Relaxed point defects in Y2Mn3Te3O18 (R32)

Each is one defect in a periodic cell, named by the atoms that it adds and removes. Nearby atoms may have rearranged, and its site needn't be the most stable one. Unless it was free, the lattice is the bulk crystal's, which may come from another functional.

One O vacancy (Mn12O71Te12Y8, net moment 12 μB), relaxed in r2SCAN+rVV10:
103
Lattice="0 -10.0662 -4.8648 -8.7176 -5.0331 4.8648 -8.7176 5.0331 -4.8648" pbc="T T T"
Mn -10.116 -7.533 -7.287
Te -11.593 -4.986 -7.276
Mn -5.842 -4.981 -7.278
Te -7.256 -2.533 -7.292
O -11.491 -8.461 -6.251
O -5.955 -8.451 -6.282
O -2.784 -8.457 -6.255
O -14.661 -8.437 -6.261
O -7.146 -0.904 -6.259
O -10.344 -0.85 -6.329
O -8.687 1.85 -6.253
O -8.752 -8.154 -6.23
O -10.278 -5.954 -6.223
O -7.12 -5.934 -6.234
O -13.059 -5.716 -6.25
O -4.346 -5.692 -6.202
O -6.018 -3.5 -6.199
O -11.409 -3.407 -6.226
O -8.757 -3.162 -6.234
Y -4.388 -7.601 -4.892
Y -13.077 -7.549 -4.88
Y -8.759 0.007 -4.917
Y -8.695 -5.003 -4.84
O -13.111 -9.373 -3.464
O -4.368 -9.392 -3.485
O -15.761 -9.139 -3.492
O -10.379 -9.066 -3.519
O -6.999 -9.114 -3.534
O -1.627 -9.071 -3.5
O -8.696 -6.851 -3.487
O -2.778 -6.674 -3.538
O -14.651 -6.607 -3.482
O -11.477 -6.643 -3.497
O -5.893 -6.576 -3.45
O -13.114 -4.42 -3.512
O -10.298 -4.119 -3.477
O -7.098 -4.09 -3.47
O -8.733 -1.823 -3.505
O -11.381 -1.575 -3.517
O -5.975 -1.517 -3.522
O -7.123 0.907 -3.518
O -10.29 0.958 -3.489
O -8.763 3.145 -3.51
Mn -1.494 -7.565 -2.457
Te -2.991 -4.991 -2.501
Mn -5.834 -0.026 -2.457
Te -7.306 2.524 -2.451
Mn -10.121 -12.565 -2.427
Te -11.611 -10.023 -2.414
Mn -5.827 -10.017 -2.437
Mn -10.193 -7.587 -2.448
Te -7.244 -7.571 -2.43
Mn -14.475 -5.02 -2.43
Te -11.656 -5.024 -2.439
Te -15.946 -2.465 -2.433
Mn -10.184 -2.462 -2.441
Te -7.236 -2.459 -2.443
Mn -14.541 -0.027 -2.431
Te -11.594 -0.017 -2.429
Mn -5.785 -5.02 -2.347
O -8.754 -13.173 -1.361
O -10.282 -10.984 -1.376
O -7.114 -10.953 -1.393
O -6.001 -8.544 -1.353
O -11.402 -8.45 -1.355
O -8.751 -8.269 -1.419
O -10.303 -5.932 -1.404
O -13.111 -5.625 -1.357
O -14.636 -3.44 -1.378
O -11.466 -3.401 -1.382
O -5.886 -3.398 -1.39
O -2.733 -3.369 -1.385
O -8.685 -3.195 -1.405
O -10.342 -0.984 -1.358
O -1.627 -0.96 -1.355
O -7.048 -0.89 -1.381
O -13.086 -0.665 -1.37
O -4.387 -0.661 -1.379
O -7.219 -6.004 -1.333
O -4.384 -5.598 -1.308
O -15.736 -0.906 -1.349
Y -8.694 -10.052 0.016
Y -8.745 -5.017 -0.012
Y -13.068 -2.504 0.019
Y -4.321 -2.491 0.033
O -8.76 -1.907 1.348
O -8.704 -11.883 1.381
O -10.244 -9.096 1.372
O -7.128 -9.124 1.394
O -8.716 -6.829 1.386
O -11.39 -6.613 1.355
O -5.962 -6.545 1.366
O -13.058 -4.331 1.386
O -4.334 -4.324 1.398
O -10.305 -4.071 1.375
O -7.111 -4.132 1.37
O -14.654 -1.598 1.402
O -11.515 -1.579 1.412
O -5.941 -1.604 1.383
O -2.769 -1.576 1.41
Mn -10.176 -7.492 2.435
Te -11.6 -5.052 2.436
Te -7.298 -2.508 2.42
